Relaxed surfaces of Cu6ZnFe2Si3S12 (I-4)

Miller indices refer to the conventional cell with roughly a = 5.2 Å, c = 31.1 Å. A slab's termination, or an adsorbate's site, needn't be the most stable one. Unless it was free, the lattice is the bulk crystal's, which may come from another functional.

A (103) slab (18 Cu, 6 Fe, 36 S, 9 Si and 3 Zn atoms), relaxed in r2SCAN with the first 24 atoms held:
72
Lattice="5.2279 0 0 -2.614 17.541 0 0 0 27.5218" pbc="T T F"
Cu 2.614 4.68 11.75
Cu 0 10.52 11.746
Cu 2.614 16.382 11.753
S 3.979 2.943 12.428
S 1.369 8.797 12.432
S -1.262 14.636 12.435
Cu 2.614 1.167 12.916
Cu 0 7.025 12.922
Cu 2.614 12.867 12.919
S 1.231 5.189 13.53
S -1.391 11.04 13.518
S 1.23 16.874 13.53
Si 0 3.512 14.088
Si 2.614 9.367 14.092
Si 0 15.198 14.084
S 1.249 1.843 14.63
S 3.859 7.697 14.633
S 1.262 13.542 14.624
Fe 0 0.001 15.255
Fe 2.614 5.855 15.259
Zn 0 11.698 15.257
S 3.997 4.072 15.764
S 1.391 9.912 15.775
S -1.23 15.761 15.758
S 4.306 5.217 7.543
S 1.706 11.071 7.526
S -0.902 16.922 7.511
Cu 0.092 0.685 7.949
Cu 0.053 12.346 7.894
Cu 2.691 6.529 7.968
Cu 0.294 9.747 8.644
Cu 2.901 15.593 8.578
Cu 2.905 3.887 8.656
S 3.731 1.779 8.841
S 1.106 7.636 8.847
S -1.488 13.489 8.818
Si 2.576 0.018 9.367
Si -0.039 5.865 9.385
Si 2.582 11.725 9.369
S 1.207 4.205 10.001
S -1.408 10.068 9.991
S 1.241 15.914 9.967
Fe -0.026 2.338 10.585
Fe 2.586 8.199 10.583
Zn -0.011 14.052 10.601
S 1.374 0.564 11.061
S 3.978 6.424 11.072
S 1.38 12.263 11.07
Cu 0.027 8.158 16.445
Cu 2.644 2.333 16.464
Cu 2.639 14.039 16.479
S 3.983 0.565 17.094
S 1.391 6.432 17.112
S -1.271 12.255 17.091
Cu -0.076 4.733 17.678
Cu 2.535 10.557 17.695
Cu -0.094 16.405 17.685
S 1.16 2.848 18.118
S 3.794 8.698 18.123
S 1.141 14.522 18.124
Si -0.042 1.157 18.823
Si 2.605 7.009 18.848
Si -0.053 12.816 18.813
Fe 3.022 3.365 19.315
Fe -2.216 15.047 19.3
S 3.916 5.44 19.439
S 1.248 11.25 19.423
S -1.344 17.133 19.427
Zn 0.332 9.186 19.461
S -1.201 13.418 20.439
S 4.051 1.747 20.459
S 1.49 7.584 20.495

A (100) slab (24 Cu, 8 Fe, 48 S, 12 Si and 4 Zn atoms), relaxed in r2SCAN:
96
Lattice="5.2279 0 0 0 31.3811 0 0 0 24.506" pbc="T T F"
S 4.182 17.004 6.82
S 4.088 6.458 6.932
S 1.119 9.032 6.904
S 1.176 19.596 6.9
S 4.04 27.527 6.967
S 0.985 30.128 6.956
Si 0.007 18.271 8.031
Si 5.194 7.736 8.082
Si 5.154 28.763 8.152
Cu 2.896 16.267 8.39
Zn 2.366 30.765 8.5
Cu 2.886 5.704 8.575
Fe 2.218 9.812 8.632
Cu 2.86 26.718 8.601
Fe 2.247 20.357 8.653
Cu 5.131 13.015 9.14
Cu 5.216 2.567 9.314
Cu 5.183 23.582 9.254
S 4.104 9.029 9.541
S 1.22 17.115 9.484
S 4.139 19.541 9.513
S 1.162 6.598 9.568
S 1.56 11.801 9.597
S 3.645 14.46 9.56
S 1.147 27.615 9.604
S 3.665 3.935 9.728
S 1.565 22.298 9.693
S 3.663 24.961 9.739
S 4.071 29.995 9.667
S 1.582 1.257 9.752
Cu 2.608 7.864 10.814
Cu 0.057 10.516 10.797
Zn 5.218 15.728 10.808
Cu 2.627 18.384 10.766
Fe 5.213 5.217 10.931
Si 2.639 13.129 10.938
Cu 0.057 20.98 10.856
Cu 2.609 28.767 10.938
Cu 0.028 0.066 10.957
Fe 5.225 26.204 10.966
Si 2.624 2.607 11.082
Si 2.641 23.591 11.065
S 3.9 11.846 12.111
S 1.348 14.346 12.145
S 1.271 9.122 12.245
S 3.916 17.077 12.233
S 3.919 22.298 12.201
S 3.926 1.387 12.273
S 1.337 3.864 12.253
S 3.923 6.608 12.305
S 1.277 19.555 12.253
S 1.343 24.812 12.261
S 3.942 27.537 12.395
S 1.266 30.036 12.361
Si 5.201 7.9 13.441
Si 5.218 18.297 13.424
Fe 2.617 10.513 13.54
Cu 2.586 15.756 13.549
Cu 2.557 5.289 13.65
Cu 0.005 13.077 13.568
Fe 2.629 20.907 13.575
Si 5.203 28.82 13.568
Zn 2.624 0.038 13.698
Cu 5.215 2.693 13.74
Cu 0.006 23.554 13.692
Cu 2.556 26.207 13.709
S 1.049 6.607 14.813
S 4.179 9.27 14.767
S 3.771 14.305 14.839
S 1.032 16.948 14.754
S 4.177 19.625 14.778
S 1.467 11.924 14.902
S 1.452 22.288 14.938
S 1.054 27.492 14.909
S 4.197 30.151 14.946
S 1.394 1.424 15.022
S 3.703 3.85 14.993
S 3.738 24.72 14.965
Cu 2.626 18.257 15.192
Cu 2.659 7.891 15.252
Cu 2.711 28.705 15.366
Fe 0.367 4.666 15.853
Cu 4.982 11.028 15.905
Cu 4.956 21.395 15.931
Fe 0.396 25.502 15.874
Zn 0.247 15.074 16.006
Cu 4.946 0.577 16.116
Si 2.688 13.073 16.354
Si 2.648 23.426 16.424
Si 2.607 2.58 16.475
S 3.802 11.836 17.539
S 1.438 3.905 17.606
S 1.629 14.437 17.55
S 3.754 22.148 17.574
S 1.495 24.722 17.602
S 3.66 1.313 17.686

A (103) slab (18 Cu, 6 Fe, 36 S, 9 Si and 3 Zn atoms, net moment 0.1 μB), relaxed in r2SCAN with the first 27 atoms held:
72
Lattice="5.2279 0 0 -2.614 17.541 0 0 0 28.1727" pbc="T T F"
Cu 2.614 4.68 11.75
Cu 0 10.52 11.746
Cu 2.614 16.382 11.753
S 3.979 2.943 12.428
S 1.369 8.797 12.432
S -1.262 14.636 12.435
Cu 2.614 1.167 12.916
Cu 0 7.025 12.922
Cu 2.614 12.867 12.919
S 1.231 5.189 13.53
S -1.391 11.04 13.518
S 1.23 16.874 13.53
Si 0 3.512 14.088
Si 2.614 9.367 14.092
Si 0 15.198 14.084
S 1.249 1.843 14.63
S 3.859 7.697 14.633
S 1.262 13.542 14.624
Fe 0 0.001 15.255
Fe 2.614 5.855 15.259
Zn 0 11.698 15.257
S 3.997 4.072 15.764
S 1.391 9.912 15.775
S -1.23 15.761 15.758
Cu 2.614 2.343 16.426
Cu 0 8.183 16.423
Cu 2.614 14.044 16.43
S -0.921 16.906 7.547
S 4.125 5.344 7.633
S 1.658 11.005 7.584
Cu 0.029 12.309 7.92
Cu 0.078 0.69 7.958
Cu 2.888 15.566 8.604
Cu 2.909 3.892 8.715
Cu 0.349 9.541 8.729
S 1.258 7.512 8.789
S -1.518 13.452 8.827
S 3.714 1.779 8.856
Si -0.062 5.906 9.305
Si 2.577 0.017 9.382
Si 2.569 11.667 9.382
S 1.186 4.23 10.024
S -1.394 10.035 10.002
S 1.226 15.896 9.994
Fe -0.007 2.371 10.545
Fe 2.566 8.155 10.546
Zn -0.022 14.017 10.565
S 1.361 0.567 11.079
S 3.994 6.429 11.088
S 1.374 12.253 11.092
S 3.951 0.589 17.112
S 1.388 6.451 17.123
S -1.285 12.254 17.107
Cu -0.093 4.772 17.647
Cu 2.532 10.539 17.674
Cu -0.063 16.37 17.665
S 1.189 2.887 18.121
S 3.794 8.695 18.141
S 1.127 14.484 18.13
Si -0.036 1.237 18.744
Si 2.59 7.021 18.849
Si -0.058 12.76 18.817
Fe 2.99 14.836 19.317
S -1.513 17.024 19.341
Fe 3.014 3.408 19.35
S 3.922 5.448 19.44
S 1.265 11.221 19.425
Zn 0.331 9.161 19.468
Cu 2.731 0.508 20.216
S 1.491 7.57 20.52
S -1.136 13.35 20.512
S 4.286 1.897 20.578

A (105) slab (18 Cu, 6 Fe, 36 S, 9 Si and 3 Zn atoms, net moment 2 μB), relaxed in r2SCAN with the first 26 atoms held:
72
Lattice="5.2279 0 0 -2.614 20.4209 0 0 0 25.9564" pbc="T T F"
S 1.391 10.199 10.853
Cu 0 8.368 11.087
Cu 0 4.696 11.431
S 1.369 6.533 11.36
S 1.231 2.769 11.602
Si 0 1.009 11.761
S -1.365 19.681 11.907
Fe 2.614 17.745 12.094
S -1.23 15.896 12.175
Cu 2.614 14.071 12.436
S -1.262 12.216 12.7
Cu 2.614 10.383 12.766
S 3.837 8.468 12.93
Si 2.614 6.708 13.106
S 3.859 4.959 13.25
Fe 2.614 3.021 13.438
S 3.997 1.171 13.521
Cu 0 19.757 13.77
S 1.365 17.911 14.032
Cu 0 16.07 14.101
S 1.23 14.144 14.278
Si 0 12.385 14.434
S 1.262 10.65 14.58
Zn 0 8.71 14.774
S 1.391 6.853 14.869
Cu 0 5.022 15.104
S 1.696 9.818 7.146
S 1.162 6.234 7.271
S 1.358 2.798 7.76
Cu 0.055 10.981 7.785
Cu 0.313 8.206 7.944
S -1.249 19.32 7.897
Si 0.654 4.647 8.562
S -1.092 15.654 8.561
Fe 0.689 0.804 8.685
S -1.493 11.869 8.936
Cu -2.221 17.611 8.902
Si 2.605 10.001 9.061
Cu 2.92 13.945 9.212
Fe 2.322 6.246 9.258
S 3.786 8.214 9.28
S 3.963 4.554 9.51
Cu 2.651 2.56 9.658
Cu -0.228 19.414 9.893
S 4.017 0.776 10.008
S 1.201 17.568 10.265
Si -0.027 15.788 10.359
S 1.224 14.022 10.597
Zn 0.006 12.065 10.743
S 1.371 3.179 15.387
Cu -0.092 1.382 15.519
S -1.437 19.866 15.564
Si 2.608 18.064 15.795
S -1.407 16.286 15.914
S -1.228 12.532 16.204
Fe 2.499 14.376 16.25
Cu 2.505 10.764 16.526
S 4.032 8.867 16.767
Fe 0.426 20.119 16.816
S 3.753 5.18 16.88
Cu 2.437 7.118 16.922
Si 2.586 3.326 17.185
Cu 0.383 16.296 17.247
S 3.924 1.692 17.419
Cu 0.535 12.594 17.635
S 1.483 18.256 17.583
Si 0.573 8.968 17.911
S 1.383 14.553 18.144
Zn 0.3 5.24 18.241
S 1.391 10.742 18.549
S 1.262 7.258 18.886
S 1.504 3.521 18.952

A (110) slab (18 Cu, 6 Fe, 36 S, 9 Si and 3 Zn atoms, net moment 0.1 μB), relaxed in r2SCAN with the first 24 atoms held:
72
Lattice="7.3934 0 0 -3.6967 15.6906 0 0 0 23.5072" pbc="T T F"
Cu 1.848 2.623 10.794
Si 5.545 2.606 10.794
S -0.098 3.858 10.783
S 3.795 3.858 10.805
Cu -1.848 7.845 10.794
Si 1.848 7.845 10.794
S 0.095 9.096 10.807
S 3.602 9.096 10.781
Si -1.848 13.084 10.794
Cu 1.848 13.068 10.794
S -0.091 14.324 10.767
S 3.788 14.324 10.822
S 1.861 6.595 12.548
S -1.837 11.833 12.544
Cu 0 0 12.642
Zn 3.697 0 12.642
S 5.572 1.366 12.552
Fe 0 5.226 12.642
Cu 3.697 5.224 12.642
Cu 0 10.466 12.642
Fe 3.697 10.464 12.642
S 1.821 1.366 12.733
S 5.532 6.595 12.737
S 1.837 11.833 12.74
S 3.85 3.871 6.803
S 0.02 9.017 6.814
S -0.041 14.283 6.816
S 0.324 3.959 6.925
S 3.891 9.188 6.922
S 3.449 14.38 7.064
Cu 5.794 3.113 7.629
Cu 1.989 8.281 7.622
Cu -1.963 13.44 7.579
Si 2.09 3.291 7.828
Si -1.757 8.452 7.838
Si 1.646 13.551 7.798
Cu 0.214 15.486 8.738
S 2.086 1.366 8.829
Fe 3.564 5.037 8.775
S 5.486 6.56 8.841
Fe -0.26 10.188 8.761
Zn 0.167 0.076 8.936
Cu -0.079 5.192 8.851
Cu 3.558 10.401 8.857
S 1.677 11.736 8.855
S 5.609 1.355 9.041
S 1.815 6.558 9.073
S -1.951 11.778 9.087
Si 1.856 2.588 14.522
S 0.058 3.801 14.465
S 3.623 3.817 14.466
Si 5.547 7.824 14.518
S -0.067 9.045 14.468
S 3.763 9.05 14.474
Si 1.862 13.083 14.518
S 0.07 14.289 14.51
S 3.651 14.284 14.473
Cu 5.541 2.429 14.683
Cu 1.853 7.628 14.652
Cu -1.835 12.851 14.667
Cu 3.865 0.377 15.832
Cu 0.248 5.592 15.755
Fe 3.485 5.69 15.798
Cu 3.951 10.844 15.76
Fe -0.211 10.931 15.788
Zn 7.206 0.388 15.905
S 1.876 1.389 16.247
S 5.588 6.588 16.224
S 1.891 11.83 16.215
S 5.511 1.48 16.722
S 1.822 6.731 16.725
S -1.864 11.959 16.747

A (110) slab (36 Cu, 12 Fe, 72 S, 18 Si and 6 Zn atoms, net moment 1.5 μB), relaxed in r2SCAN with the first 72 atoms held:
144
Lattice="7.3934 0 0 0 31.3811 0 0 0 25.2849" pbc="T T F"
Cu 1.848 2.623 10.794
Si 5.545 2.606 10.794
S 3.795 3.858 10.805
S 7.295 3.858 10.783
Si 1.848 7.845 10.794
Cu 5.545 7.845 10.794
S 0.095 9.096 10.807
S 3.602 9.096 10.781
Cu 1.848 13.068 10.794
Si 5.545 13.084 10.794
S 3.788 14.324 10.822
S 7.302 14.324 10.767
Si 1.848 18.297 10.794
Cu 5.545 18.314 10.794
S 0.098 19.549 10.805
S 3.599 19.549 10.783
Cu 1.848 23.536 10.794
Si 5.545 23.536 10.794
S 3.792 24.787 10.807
S 7.298 24.787 10.781
Si 1.848 28.775 10.794
Cu 5.545 28.758 10.794
S 0.091 30.015 10.822
S 3.606 30.015 10.767
S 1.861 6.595 12.548
S 5.556 11.833 12.544
S 5.558 22.285 12.548
S 1.859 27.523 12.544
Cu 0 0 12.642
Zn 3.697 0 12.642
S 5.572 1.366 12.552
Fe 0 5.226 12.642
Cu 3.697 5.224 12.642
Cu 0 10.466 12.642
Fe 3.697 10.464 12.642
Zn 0 15.691 12.642
Cu 3.697 15.691 12.642
S 1.876 17.057 12.552
Cu 0 20.915 12.642
Fe 3.697 20.917 12.642
Fe 0 26.155 12.642
Cu 3.697 26.157 12.642
S 1.821 1.366 12.733
S 5.532 6.595 12.737
S 1.837 11.833 12.74
S 5.518 17.057 12.733
S 1.836 22.285 12.737
S 5.534 27.523 12.74
Si 1.848 2.606 14.491
Cu 5.545 2.623 14.491
S 0.098 3.858 14.502
S 3.599 3.858 14.48
Cu 1.848 7.845 14.491
Si 5.545 7.845 14.491
S 3.792 9.096 14.503
S 7.298 9.096 14.478
Si 1.848 13.084 14.491
Cu 5.545 13.068 14.491
S 0.091 14.324 14.518
S 3.606 14.324 14.463
Cu 1.848 18.314 14.491
Si 5.545 18.297 14.491
S 3.795 19.549 14.502
S 7.295 19.549 14.48
Si 1.848 23.536 14.491
Cu 5.545 23.536 14.491
S 0.095 24.787 14.503
S 3.602 24.787 14.478
Cu 1.848 28.758 14.491
Si 5.545 28.775 14.491
S 3.788 30.015 14.518
S 7.302 30.015 14.463
S 3.551 30.056 6.832
S 3.857 19.776 6.878
S 3.78 24.799 6.894
S 0.227 24.963 6.938
Si 5.571 18.564 7.028
S 7.372 19.725 6.951
S 7.091 30.169 7.094
Cu 1.956 18.843 7.525
Cu 5.753 23.998 7.648
Cu 1.647 29.201 7.612
Si 1.974 24.203 7.792
Si 5.266 29.448 7.834
S 5.55 6.902 8.673
S 1.858 12.143 8.654
S 5.62 17.176 8.739
S 1.922 22.326 8.829
S 5.333 27.537 8.824
Cu 3.836 31.292 8.765
S 2.096 1.415 8.88
Fe 0.065 20.944 8.887
Cu 3.713 20.868 8.884
Fe 3.511 25.995 8.859
Cu 7.187 26.183 8.887
Zn 0.232 0.248 8.958
S 1.858 17.103 8.98
S 5.588 1.408 9.055
S 1.795 6.609 9.085
S 5.491 11.867 9.074
S 5.563 22.264 9.072
S 1.73 27.481 9.068
Zn 3.825 16.038 9.391
Cu 7.354 16.011 9.377
Fe 3.918 5.747 9.506
Cu 7.107 5.67 9.524
Cu 3.408 10.914 9.53
Fe 0.217 10.989 9.488
Cu 3.983 21.361 15.761
Fe 7.172 21.438 15.779
Cu 0.289 26.605 15.754
Fe 3.479 26.679 15.797
Cu 3.736 0.32 15.908
Zn 7.266 0.348 15.894
S 5.528 6.573 16.213
S 1.967 11.79 16.217
S 5.502 17.098 16.23
S 1.901 22.299 16.2
S 5.599 27.558 16.211
S 1.838 1.412 16.305
Zn 3.464 15.939 16.327
Cu 7.377 5.178 16.401
Fe 3.632 5.253 16.398
Fe 0.185 10.304 16.426
Cu 3.903 10.492 16.398
S 1.601 17.106 16.405
S 5.47 1.486 16.546
S 1.775 6.635 16.455
S 5.757 11.846 16.46
Cu 7.254 15.602 16.52
S 5.54 22.592 16.612
S 1.839 27.834 16.631
Si 1.722 8.513 17.493
Si 5.824 13.758 17.451
Cu 5.337 8.308 17.637
Cu 2.05 13.511 17.672
Cu 1.74 3.152 17.76
S 3.999 14.478 18.191
Si 5.519 2.874 18.257
S 3.718 4.035 18.334
S 3.469 9.272 18.346
S 7.233 4.086 18.407
S 7.31 9.109 18.391
S 0.145 14.365 18.452
